Relaxed structures: IrNO2F6

In IrNO2F6, every N atom was replaced by P or As. Each began in the structure of IrNO2F6, and the atoms and the lattice relaxed within its symmetry.

IrNO2F6 (Cmmm), spin-polarized, relaxed in HSE06+D3 (VASP):
{"group": "Cmmm", "cell": {"a": 6.776, "b": 7.041, "c": 5.71}, "sites": [["F", "4i", 0, 0.2629, 0], ["F", "8o", 0.1943, 0, 0.2417], ["Ir", "2a", 0, 0, 0], ["N", "2c", 0, 0.5, 0.5], ["O", "4j", 0, 0.3407, 0.5]]}

IrNO2F6 (Cmmm), spin-polarized, relaxed in rev-vdW-DF2 (VASP):
{"group": "Cmmm", "cell": {"a": 6.71, "b": 6.959, "c": 5.564}, "sites": [["F", "4g", 0.2164, 0.5, 0], ["F", "8n", 0, 0.1913, 0.2482], ["Ir", "2a", 0, 0, 0], ["N", "2c", 0, 0.5, 0.5], ["O", "4h", 0.1697, 0.5, 0.5]]}

IrNO2F6 (Cmmm), spin-polarized, relaxed in r2SCAN+D3(BJ) (VASP):
{"group": "Cmmm", "cell": {"a": 6.573, "b": 6.75, "c": 5.657}, "sites": [["F", "4g", 0.2168, 0.5, 0], ["F", "8n", 0, 0.1944, 0.2478], ["Ir", "2a", 0, 0, 0], ["N", "2c", 0, 0.5, 0.5], ["O", "4h", 0.1721, 0.5, 0.5]]}

IrPO2F6 (Cmmm), spin-polarized, unstable to distortion according to a learned potential, relaxed in rev-vdW-DF2 (VASP):
{"group": "Cmmm", "cell": {"a": 5.85, "b": 7.754, "c": 5.777}, "sites": [["F", "4i", 0, 0.2406, 0], ["F", "8o", 0.2322, 0, 0.241], ["Ir", "2a", 0, 0, 0], ["O", "4j", 0, 0.3123, 0.5], ["P", "2c", 0, 0.5, 0.5]]}

IrPO2F6 (Cmmm), spin-polarized, unstable to distortion according to a learned potential, relaxed in r2SCAN+D3(BJ) (VASP):
{"group": "Cmmm", "cell": {"a": 5.787, "b": 7.643, "c": 5.732}, "sites": [["F", "4i", 0, 0.2417, 0], ["F", "8o", 0.2339, 0, 0.2409], ["Ir", "2a", 0, 0, 0], ["O", "4j", 0, 0.3119, 0.5], ["P", "2c", 0, 0.5, 0.5]]}

IrAsO2F6 (Cmmm), spin-polarized, unstable to distortion according to a learned potential, relaxed in rev-vdW-DF2 (VASP):
{"group": "Cmmm", "cell": {"a": 5.951, "b": 7.76, "c": 5.862}, "sites": [["As", "2c", 0, 0.5, 0.5], ["F", "4i", 0, 0.2405, 0], ["F", "8o", 0.2298, 0, 0.2364], ["Ir", "2a", 0, 0, 0], ["O", "4j", 0, 0.2912, 0.5]]}

IrAsO2F6 (Cmmm), spin-polarized, unstable to distortion according to a learned potential, relaxed in r2SCAN+D3(BJ) (VASP):
{"group": "Cmmm", "cell": {"a": 5.87, "b": 7.664, "c": 5.798}, "sites": [["As", "2c", 0, 0.5, 0.5], ["F", "4i", 0, 0.2411, 0], ["F", "8o", 0.2328, 0, 0.2365], ["Ir", "2a", 0, 0, 0], ["O", "4j", 0, 0.2913, 0.5]]}
